Relaxed surfaces of HfTi3N4 (Cmmm)

Miller indices refer to the conventional cell with roughly a = 6.1 Å, b = 8.6 Å, c = 3.0 Å. A slab's termination, or an adsorbate's site, needn't be the most stable one. Unless it was free, the lattice is the bulk crystal's, which may come from another functional.

A (201) slab (4 Hf, 16 N and 12 Ti atoms), relaxed in RPBE:
32
Lattice="6.1683 0 0 0.007 6.1683 0 0 0 21.6098" pbc="T T F"
N 3.113 3.109 7.473
N 6.151 3.108 7.511
N 3.115 6.148 7.511
N 6.16 6.153 7.468
Hf 1.551 1.55 7.563
Ti 4.608 1.579 7.702
Ti 1.584 4.606 7.702
Ti 4.615 4.61 7.681
Hf 0.002 0.002 9.741
N 1.568 1.567 9.667
N 4.603 1.57 9.701
Ti 3.091 3.088 9.726
N 1.575 4.601 9.701
N 4.609 4.603 9.667
Ti 3.087 0.002 9.776
Ti 0.005 3.087 9.776
Ti 4.62 1.534 11.834
Ti 1.539 4.619 11.834
N 0.017 0.017 11.943
N 3.051 0.02 11.909
Ti 1.534 1.533 11.884
N 0.023 3.051 11.909
N 3.057 3.054 11.943
Hf 4.624 4.619 11.869
Ti 0.011 0.011 13.928
Ti 3.041 0.015 13.908
Ti 0.018 3.041 13.908
Hf 3.074 3.071 14.047
N 1.513 1.511 14.136
N 4.643 1.512 14.098
N 1.518 4.641 14.098
N 4.641 4.636 14.142

A (201) slab with S added as an adsorbate (4 Hf, 16 N, 1 S and 12 Ti atoms), relaxed in RPBE with the first 16 atoms held:
33
Lattice="6.1683 0 0 0.007 6.1683 0 0 0 21.6098" pbc="T T F"
N 3.113 3.109 6.223
N 6.16 6.153 6.218
Hf 1.551 1.55 6.313
N 6.151 3.108 6.261
N 3.115 6.148 6.261
Ti 4.615 4.61 6.431
Ti 4.608 1.579 6.452
Ti 1.584 4.606 6.452
N 1.568 1.567 8.417
N 4.609 4.603 8.417
Hf 0.002 0.002 8.491
Ti 3.087 0.002 8.526
N 4.603 1.57 8.451
Ti 0.005 3.087 8.526
Ti 3.091 3.088 8.476
N 1.575 4.601 8.451
N 3.07 0.027 10.648
Ti 1.554 1.585 10.619
Ti 4.613 1.598 10.595
Ti 1.556 4.56 10.607
Hf 4.623 4.573 10.648
N 0.008 0.024 10.697
N 0.02 3.05 10.728
N 3.061 3.053 10.74
Ti 3.072 0.031 12.623
N 1.552 4.754 12.647
Ti 0.043 0.019 12.659
N 1.539 1.433 12.681
N 4.631 1.54 12.866
N 4.63 4.634 12.907
Ti 0.016 3.05 12.968
Hf 3.002 3.093 13.099
S 1.292 3.105 15.007
